Relaxed structures from a DFT study of one Sb atom on free-standing monolayer GaSe with one Se vacancy in the upper face

They can include metastable forms and reference structures, such as a clean host or a free molecule. Learned potentials proposed many of the starting structures, and made any amorphous part.

A slab (Ga32SbSe31, net moment 1 μB), relaxed in r2SCAN+rVV10:
64
Lattice="15.0029 0 0 -7.5014 12.9929 0 0 0 19" pbc="T T F"
Sb -0.004 2.391 5.541
Se 7.488 12.965 8.452
Se 1.866 3.237 8.678
Se 5.615 3.23 8.7
Se 9.36 3.23 8.7
Se 13.109 3.238 8.678
Se -0.014 6.484 8.668
Se 3.741 6.473 8.716
Se 7.487 6.472 8.702
Se 11.234 6.473 8.715
Se -1.883 9.719 8.673
Se 1.856 9.719 8.673
Se 5.607 9.721 8.681
Se 9.368 9.721 8.68
Se -3.761 12.966 8.673
Se -0.014 12.975 8.712
Se 3.733 12.966 8.674
Ga 1.796 1.022 9.75
Ga 13.181 1.022 9.745
Ga -0.013 4.326 9.829
Ga -1.881 7.562 9.847
Ga 1.853 7.562 9.847
Ga -3.754 10.8 9.833
Ga -0.014 10.796 9.847
Ga 3.726 10.799 9.833
Ga 7.488 10.879 9.759
Ga 5.598 1.064 9.852
Ga 9.376 1.064 9.853
Ga 3.738 4.301 9.863
Ga 7.487 4.309 9.866
Ga 11.237 4.301 9.862
Ga 5.62 7.568 9.858
Ga 9.355 7.568 9.857
Ga 1.584 0.903 12.201
Ga 13.38 0.912 12.198
Ga 7.491 11.108 12.209
Ga 5.563 1.064 12.283
Ga 9.41 1.065 12.283
Ga -0.013 4.305 12.257
Ga 3.719 4.269 12.291
Ga 7.487 4.308 12.301
Ga 11.254 4.271 12.291
Ga -1.882 7.562 12.281
Ga 1.855 7.562 12.281
Ga 5.638 7.597 12.288
Ga 9.338 7.596 12.288
Ga -3.77 10.809 12.261
Ga -0.013 10.798 12.28
Ga 3.743 10.809 12.261
Se 1.801 3.105 13.371
Se 13.172 3.109 13.372
Se -0.014 6.461 13.44
Se 3.737 6.477 13.425
Se 11.238 6.478 13.426
Se -1.9 9.731 13.44
Se 1.874 9.731 13.441
Se 5.686 9.834 13.38
Se 9.291 9.832 13.381
Se -3.902 12.982 13.372
Se -0.015 12.973 13.418
Se 3.873 12.983 13.372
Se 5.603 3.218 13.459
Se 9.371 3.219 13.459
Se 7.488 6.486 13.457
